Relaxed structures: amorphous In46Ge23Sn17Zn14 oxide

A learned potential made each cell by melting and quenching, and DFT then relaxed it at 0 K.

A cell of the glass, with its volume free (Ge9In18O62Sn6Zn5), relaxed in r2SCAN+rVV10:
100
Lattice="10.9866 0 0 0 10.9866 0 0 0 10.9866" pbc="T T T"
O 3.616 3.72 0.15
O 0.94 5.021 0.249
Ge 2.669 5.169 0.246
O 7.892 8.057 0.244
Zn 3.157 1.872 0.311
O 5.359 1.67 0.618
Sn 9.685 7.292 0.639
O 9.805 3.158 0.766
Sn 1.102 10.176 0.782
In 3.726 8.197 1.041
Ge 0.303 2.369 1.176
O 7.957 10.731 1.23
O 10.386 9.023 1.27
O 4.947 10.017 1.283
O 5.665 7.28 1.409
O 2.657 0.444 1.5
O 10.874 0.674 1.642
O 3.402 6.07 1.624
Sn 8.274 4.089 1.74
In 6.753 9.09 1.802
O 6.13 4.588 1.903
O 9.09 5.96 1.989
O 1.191 3.143 2.432
Ge 5.085 5.897 2.364
O 1.735 9.279 2.544
Zn 5.664 1.789 2.581
O 7.52 2.393 2.554
In 9.428 10.505 2.714
Sn 3.471 10.478 3.113
O 4.262 2.946 3.295
O 4.13 8.581 3.252
O 8.056 8.828 3.342
O 0.175 7.054 3.579
O 9.115 3.935 3.674
O 5.228 0.243 3.755
Ge 0.799 8.628 3.949
In 2.342 2.501 3.954
O 4.877 6.014 4.095
O 8.607 0.718 4.191
In 9.645 5.895 4.219
Ge 8.223 2.454 4.272
O 10.641 9.897 4.341
O 2.414 0.505 4.551
In 4.986 4.024 4.925
O 7.746 6.59 4.95
Ge 7.568 8.348 4.964
O 6.712 2.825 5.109
O 2.038 8.664 5.178
O 2.879 4.084 5.281
In 4.04 7.843 5.264
O 5.954 8.826 5.403
In 5.394 10.912 5.826
O 9.082 2.343 5.993
O 0.51 3.226 6.027
In 9.227 0.061 6.089
O 8.611 9.03 6.168
O 9.607 5.302 6.276
In 1.841 10.484 6.44
O 4.633 1.771 6.608
Ge 1.848 4.141 6.689
O 7.19 0.376 6.83
O 5.75 4.674 6.783
O 3.87 9.877 6.819
Ge 9.896 3.653 6.89
In 7.577 5.753 6.975
O 10.939 0.259 7.137
O 3.997 7.09 7.179
In 6.749 2.461 7.252
O 1.375 5.697 7.268
O 2.106 1.339 7.759
O 8.234 3.871 7.914
O 1.471 8.943 7.889
Zn 7.477 9.35 7.889
O 3.012 3.664 8.039
O 7.044 7.399 8.055
Ge 3.789 1.943 8.176
In 4.303 5.36 8.204
O 10.78 3.566 8.524
In 3.311 8.537 8.57
Zn 10.864 8.891 8.781
Sn 0.372 1.318 8.868
O 5.377 2.657 8.889
O 9.109 9.392 8.858
In 0.716 5.568 9.199
O 9.375 1.475 9.305
O 6.844 10.63 9.435
O 3.688 0.713 9.583
O 2.82 6.149 9.726
Zn 9.051 3.307 9.772
O 10.402 7.043 9.813
O 5.476 5.503 9.87
In 6.44 7.268 10.018
O 4.847 8.724 9.979
O 0.233 10.607 10.019
In 8.8 10.734 10.335
Sn 5.277 10.919 10.5
O 1.211 2.117 10.637
In 5.722 3.622 10.774
O 7.722 4.21 10.805
O 2.239 8.828 10.812

A cell of the glass, with its volume free (Ge9In18O63Sn6Zn6), relaxed in r2SCAN+rVV10:
102
Lattice="10.842 0 0 0 10.842 0 0 0 10.842" pbc="T T T"
O 3.501 2.181 0.137
O 5.371 4.734 0.138
In 3.43 8.851 0.103
Zn 1.253 4.886 0.269
O 7.842 10.701 0.334
O 0.724 2.843 0.394
O 10.198 7.951 0.388
In 6.999 3.425 0.871
O 8.102 5.273 0.942
Zn 9.532 0.299 1.077
Ge 4.194 5.673 1.251
O 2.419 5.748 1.513
Sn 6.152 10.585 1.457
Zn 7.033 7.144 1.648
O 1.74 1.032 1.823
O 1.57 8.922 1.928
O 5.957 1.634 2.038
Ge 10.736 8.352 2.007
O 4.045 9.747 2.029
In 3.882 2.385 2.192
Ge 0.529 2.67 2.202
O 10.635 4.339 2.212
O 5.149 6.724 2.371
O 4.533 4.323 2.529
O 6.656 8.974 2.525
O 10.03 1.59 2.598
O 9.691 9.688 2.554
Zn 9.039 5.385 2.7
O 7.247 3.671 3.046
O 10.492 6.947 3.012
O 1.992 3.248 3.118
Sn 2.332 10.423 3.142
In 1.224 5.556 3.245
O 7.636 6.587 3.474
In 4.638 8.362 3.594
O 3.651 1.055 3.735
O 7.886 0.61 3.837
In 5.928 5.277 3.896
Ge 7.297 2.24 4.113
Sn 9.858 0.181 4.19
O 2.497 6.6 4.423
In 7.741 8.574 4.352
O 0.92 10.742 4.476
O 3.164 9.376 4.717
O 0.489 4.413 4.92
O 5.869 9.552 5.003
O 5.867 2.133 5.224
O 8.529 2.975 5.153
O 4.971 6.844 5.157
In 2.253 3.264 5.259
O 9.328 9.426 5.328
O 4.148 4.337 5.428
In 4.51 0.413 5.479
O 9.364 5.94 5.803
Ge 3.393 6.025 5.799
O 10.287 1.393 5.933
O 6.775 4.915 5.854
O 2.515 1.481 6.166
O 7.446 7.685 6.329
Ge 0.095 5.292 6.421
Zn 2.474 9.017 6.531
Ge 7.875 6.027 6.707
In 5.406 8.365 6.689
Ge 9.081 2.55 6.751
Sn 5.633 3.528 6.79
O 2.063 4.97 6.783
Zn 9.908 8.382 6.841
Sn 0.943 0.812 7.122
O 3.345 7.298 7.109
O 4.159 10.128 7.187
O 0.376 6.85 7.291
O 10.216 3.858 7.352
O 0.861 9.707 7.43
O 7.432 2.895 7.636
O 4.525 2.191 7.819
O 5.041 4.931 8.129
O 9.326 1.543 8.278
O 6.921 0.238 8.466
O 7.838 5.766 8.451
In 2.054 6.304 8.593
O 5.826 8.227 8.62
O 9.255 8.53 8.706
O 1.196 1.934 8.754
In 4.779 0.359 8.941
Ge 7.6 1.772 9.134
In 10.361 3.182 9.445
In 4.239 3.505 9.532
In 5.886 6.349 9.479
In 7.418 9.306 9.538
In 0.217 9.105 9.581
O 2.566 4.681 9.696
O 10.702 5.229 9.812
O 1.894 7.979 9.768
O 2.869 10.568 9.765
O 6.093 2.255 10.036
In 9.062 6.415 10.184
O 8.58 2.6 10.462
O 0.067 0.057 10.579
Sn 1.78 1.155 10.604
O 5.352 9.942 10.585
O 7.318 7.51 10.659
O 4.252 6.954 10.768

A cell of the glass, with its volume free (Ge8In16O59Sn7Zn5), relaxed in r2SCAN+rVV10:
95
Lattice="10.6725 0 0 0 10.6725 0 0 0 10.6725" pbc="T T T"
In 6.146 8.014 0.089
In 3.766 5.696 0.198
In 1.798 2.608 0.327
In 10.04 10.301 0.273
O 7.466 6.363 0.534
In 5.513 2.557 0.65
O 8.534 1.354 0.746
O 5.403 9.918 0.697
Zn 0.597 6.206 0.834
O 10.202 8.21 1.082
O 2.139 4.72 1.171
Sn 8.978 3.344 1.31
O 7.039 3.844 1.432
O 0.181 2.922 1.613
O 4.545 4.125 1.628
O 4.886 6.823 1.642
O 7.429 8.777 1.653
O 9.732 5.444 1.996
Sn 8.644 7.196 1.996
O 2.817 2.061 2.137
O 10.566 0.004 2.314
Ge 6.335 10.042 2.318
O 5.779 1.214 2.368
O 1.578 7.077 2.372
Sn 5.981 5.194 2.562
O 2.694 9.531 2.644
Sn 0.755 8.945 2.743
Sn 2.887 3.929 2.974
In 3.605 7.669 3.168
O 8.787 2.658 3.27
In 0.103 1.885 3.439
O 7.278 6.433 3.372
O 5.207 9.188 3.524
In 3.661 0.786 3.59
O 9.699 7.83 3.643
O 7.644 10.557 3.553
In 0.379 5.921 3.806
O 4.326 5.462 3.911
Sn 7.096 1.834 3.985
O 1.164 4.045 3.973
O 6.318 3.752 4.108
O 1.732 1.229 4.506
O 3.796 3.013 4.514
O 2.221 6.918 4.769
O 0.636 9.306 4.786
In 9.036 9.469 4.867
O 5.506 0.843 4.981
O 9.445 5.508 5.095
O 9.682 0.811 5.208
Ge 4.973 4.136 5.285
O 3.352 10.098 5.394
In 7.567 6.451 5.457
O 7.114 8.501 5.616
Sn 5.321 9.524 5.615
Ge 1.641 10.52 5.577
O 7.558 2.273 5.974
O 5.904 5.439 6.163
Ge 2.837 7.026 6.376
O 4.491 7.799 6.377
Ge 9.17 1.817 6.532
O 10.274 3.161 6.708
Ge 9.817 4.838 6.659
O 4.909 3.097 6.834
O 9.306 8.69 6.826
Zn 5.97 1.513 6.928
O 0.921 0.18 7.106
O 0.572 5.702 7.226
O 3.336 5.584 7.294
O 8.331 5.367 7.415
O 1.932 8.093 7.397
O 5.994 10.305 7.41
Zn 0.221 8.988 7.697
In 5.265 6.435 7.949
In 7.725 9.249 7.984
O 8.795 1.071 8.054
In 3.778 3.581 8.428
O 6.983 7.407 8.769
Zn 1.623 0.486 8.86
Ge 1.006 5.363 8.898
O 3.357 10.35 8.873
O 1.795 3.806 9.068
In 2.621 8.502 9.355
O 6.314 1.643 9.53
O 5.121 4.854 9.452
In 8.121 5.416 9.481
O 0.701 9.303 9.545
Zn 4.856 0.289 9.744
Ge 8.091 1.442 9.69
O 4.403 7.497 9.678
O 8.192 10.153 9.803
O 8.511 3.346 9.874
O 10.22 5.552 9.857
O 1.966 6.502 9.871
O 0.51 1.274 10.115
O 3.785 2.238 10.084

A cell of the glass, with its volume free (Ge9In18O63Sn6Zn6), relaxed in r2SCAN+rVV10:
102
Lattice="11.1402 0 0 0 11.1402 0 0 0 11.1402" pbc="T T T"
O 1.085 5.504 0.133
In 2.598 9.796 0.133
O 0.203 2.878 0.169
O 4.039 4.099 0.545
In 3.06 6.084 0.46
O 3.785 8.049 0.503
Zn 10.707 6.879 0.557
Ge 6.795 10.482 0.656
Ge 1.014 1.43 0.77
In 7.514 5.701 0.869
O 6.303 0.945 1.045
O 8.487 10.006 1.026
O 10.943 0.266 1.328
O 9.538 5.261 1.276
O 5.566 6.134 1.609
In 0.337 4.237 1.725
O 2.867 10.764 1.884
O 6.177 9.445 2.009
Zn 5.022 7.877 2.117
O 1.581 2.283 2.266
O 0.113 7.145 2.343
O 6.795 3.853 2.369
Sn 4.726 4.478 2.436
O 8.151 7.254 2.418
O 3 5.583 2.604
Zn 9.97 0.415 2.958
In 6.009 1.081 3.041
O 4.266 2.541 3.089
Sn 7.954 9.125 3.066
In 9.454 5.857 3.373
O 9.982 9.591 3.46
O 7.922 11.137 3.511
O 10.886 4.381 3.63
Ge 0.027 8.304 3.635
Ge 2.635 2.175 3.717
In 3.247 9.981 3.699
O 4.321 8.148 3.924
Ge 7.009 3.911 4.118
Zn 2.781 6.847 4.108
O 1.638 8.666 4.109
O 10.051 1.575 4.437
O 5.449 4.788 4.376
O 5.132 10.952 4.444
O 6.843 2.243 4.623
O 2.665 0.677 4.678
O 10.151 7.311 4.759
O 2.048 3.286 4.89
O 8.229 4.879 4.863
O 7.354 8.518 4.944
In 0.029 3.073 5.346
In 8.358 0.903 5.431
O 1.931 6.372 5.74
In 5.431 8.424 5.819
Sn 4.286 0.652 6.095
Zn 0.092 6.374 6.285
In 8.987 8.469 6.299
In 4.957 4.73 6.371
O 3.788 9.749 6.377
O 4.576 2.58 6.547
O 10.525 4.631 6.53
O 4.456 6.752 6.516
O 8.504 10.472 6.805
O 8.304 2.423 6.923
O 10.819 8.115 7.085
O 10.997 1.603 7.184
In 8.592 4.719 7.18
O 5.95 0.414 7.269
Ge 2.749 6.381 7.312
O 6.602 4.41 7.544
O 3.339 4.766 7.626
O 8.346 6.846 7.635
O 3.024 0.617 7.752
O 6.179 8.693 7.874
In 6.359 2.36 8.028
Ge 3.006 9.773 7.992
Zn 3.3 2.911 8.124
O 2.758 7.936 8.231
O 1.269 10.043 8.333
O 1.17 6.038 8.377
Sn 7.186 10.375 8.402
Sn 9.45 1.893 8.5
Sn 1.16 0.911 8.615
O 1.6 2.831 8.918
In 0.557 8.012 8.898
O 9.583 3.811 9.026
O 7.738 1.049 9.205
O 8.831 9.246 9.244
O 4.839 2.942 9.334
Ge 8.478 7.476 9.288
In 0.4 4.417 9.479
O 3.855 9.77 9.539
O 10.516 0.634 9.628
In 5.179 8.016 9.735
O 4.439 5.986 9.884
O 10.011 6.865 9.912
O 6.313 9.91 10.24
Ge 5.179 4.37 10.293
O 7.15 7.185 10.386
O 1.909 0.618 10.627
O 6.86 4.328 10.615
O 0.618 8.84 10.87
In 10.105 10.179 10.885

A cell of the glass, with its volume free (Ge9In18O64Sn7Zn5), relaxed in r2SCAN+rVV10:
103
Lattice="10.8333 0 0 0 10.8333 0 0 0 10.8333" pbc="T T T"
O 2.111 1.157 0.105
O 7.655 8.708 0.192
O 7.952 0.656 0.487
Ge 8.913 2.11 0.519
O 6.41 3.373 0.511
O 10.54 1.428 0.594
O 9.713 5.857 0.747
O 4.672 1.213 0.841
In 0.418 7.345 0.862
O 0.77 3.838 1.108
Zn 4.799 6.631 1.125
O 2.047 8.59 1.055
Ge 4.68 2.95 1.175
O 3.451 5.219 1.285
Ge 1.304 2.152 1.363
O 6.682 5.893 1.42
O 10.243 9.131 1.418
Sn 8.468 9.894 1.646
Sn 4.584 10.277 1.84
O 8.628 3.288 1.868
Ge 6.993 4.247 2.064
O 2.983 2.81 2.185
O 6.547 9.806 2.249
O 4.802 8.079 2.347
In 1.082 9.922 2.457
In 10.027 4.855 2.643
O 5.406 3.56 2.739
O 1.059 6.241 2.697
O 0.952 1.171 2.811
Sn 2.352 4.67 2.977
O 3.044 10.075 3.04
O 8.052 7.751 3.156
Ge 6.319 8.211 3.231
O 8.771 10.756 3.418
O 5.135 0.621 3.525
O 7.745 4.679 3.702
O 0.555 3.849 3.841
O 0.29 8.78 4
O 3.388 6.138 4.09
Zn 7.03 0.398 4.203
O 6.177 6.613 4.225
In 4.405 2.37 4.357
O 9.801 6.056 4.47
Ge 8.082 6.556 4.634
In 1.572 7.316 4.64
O 6.028 9.177 4.715
In 1.183 1.965 4.757
O 2.849 3.594 4.807
In 4.053 10.058 4.937
Ge 4.795 5.971 5.148
In 9.595 9.614 5.065
O 6.311 2.019 5.241
O 2.896 0.923 5.514
O 9.115 3.019 5.583
O 5.266 4.348 5.587
O 0.033 0.42 5.723
Sn 7.248 3.739 5.69
O 2.562 8.85 5.667
O 8.259 8.01 5.836
In 10.547 4.599 5.911
O 7.992 10.783 6.021
O 7.774 5.588 6.183
O 1.341 5.971 6.245
O 4.772 7.128 6.434
O 0.774 2.907 6.623
Sn 6.759 9.123 6.702
In 1.65 10.323 6.81
O 5.19 10.382 6.769
In 9.348 1.451 6.915
In 2.596 3.791 7.121
O 10.75 8.87 7.101
In 5.746 1.465 7.269
O 7.265 2.88 7.627
O 3.918 2.329 7.825
Zn 8.44 6.211 7.879
O 10.18 5.22 7.961
In 0.7 6.987 8.014
O 3.711 5.317 8.128
Ge 4.322 7.064 8.198
O 2.711 7.927 8.226
O 7.951 9.639 8.35
O 5.774 8.198 8.387
O 10.037 0.364 8.517
Ge 9.749 9.309 8.601
O 2.466 10.803 8.723
O 9.441 7.525 9.003
O 1.705 3.763 9.173
O 7.209 5.603 9.224
O 5.67 0.836 9.252
Zn 7.105 3.711 9.43
Sn 3.737 1.367 9.631
O 0.357 9.263 9.745
In 6.355 9.781 9.795
Zn 0.587 0.433 9.87
O 9.001 3.14 9.927
In 10.685 4.439 9.907
O 1.22 6.244 10.031
In 2.616 8.996 9.979
Sn 2.979 5.072 10.083
O 4.205 6.772 10.085
O 4.013 3.307 10.386
In 7.97 6.718 10.739
O 4.458 9.668 10.753
